Relaxed structures: Y2Co2O5

In Y2Co2O5, every Co atom was replaced by Fe, Cu, Pd or Pt. Each began in the structure of Y2Co2O5, and the atoms and the lattice relaxed within its symmetry.

Y2Co2O5 (P42/m), spin-polarized, relaxed in PBEsol:
{"group": "P4_2/m", "cell": {"a": 6.185, "c": 5.272}, "sites": [["Co", "4j", 0.3293, 0.4153, 0.5], ["O", "2e", 0, 0, 0.25], ["O", "8k", 0.2072, 0.5913, 0.2417], ["Y", "4j", 0.1097, 0.2637, 0]]}

Y2Co2O5 (P42/m), spin-polarized, relaxed in r2SCAN:
{"group": "P4_2/m", "cell": {"a": 6.229, "c": 5.319}, "sites": [["Co", "4j", 0.3301, 0.4166, 0.5], ["O", "2e", 0, 0, 0.25], ["O", "8k", 0.2077, 0.5933, 0.2418], ["Y", "4j", 0.1081, 0.2637, 0]]}

Y2Fe2O5 (P42/m), spin-polarized, relaxed in r2SCAN (doubtful):
{"group": "P4_2/m", "cell": {"a": 6.385, "c": 5.415}, "sites": [["Fe", "4j", 0.3263, 0.426, 0.5], ["O", "2e", 0, 0, 0.25], ["O", "8k", 0.1971, 0.6109, 0.2425], ["Y", "4j", 0.0931, 0.2587, 0]]}

Y2Cu2O5 (P42/m), relaxed in r2SCAN:
{"group": "P4_2/m", "cell": {"a": 6.271, "c": 5.4}, "sites": [["Cu", "4j", 0.3005, 0.4078, 0.5], ["O", "2e", 0, 0, 0.25], ["O", "8k", 0.2014, 0.5983, 0.2393], ["Y", "4j", 0.1083, 0.2616, 0]]}

Y2Pt2O5 (P42/m), relaxed in r2SCAN:
{"group": "P4_2/m", "cell": {"a": 6.465, "c": 5.436}, "sites": [["O", "2e", 0, 0, 0.25], ["O", "8k", 0.1877, 0.6064, 0.2424], ["Pt", "4j", 0.2943, 0.4023, 0.5], ["Y", "4j", 0.101, 0.2536, 0]]}

Y2Pd2O5 (P42/m), held on the lattice of Y2Co2O5, relaxed in PBEsol:
{"group": "P4_2/m", "cell": {"a": 6.185, "c": 5.272}, "sites": [["O", "2e", 0, 0, 0.25], ["O", "8k", 0.1812, 0.6012, 0.2424], ["Pd", "4j", 0.2963, 0.3994, 0.5], ["Y", "4j", 0.106, 0.2585, 0]]}

Y2Pd2O5 (P42/m), held on the lattice of Y2Co2O5, relaxed in r2SCAN:
{"group": "P4_2/m", "cell": {"a": 6.229, "c": 5.319}, "sites": [["O", "2e", 0, 0, 0.25], ["O", "8k", 0.1825, 0.6022, 0.2421], ["Pd", "4j", 0.2955, 0.4001, 0.5], ["Y", "4j", 0.1055, 0.2583, 0]]}
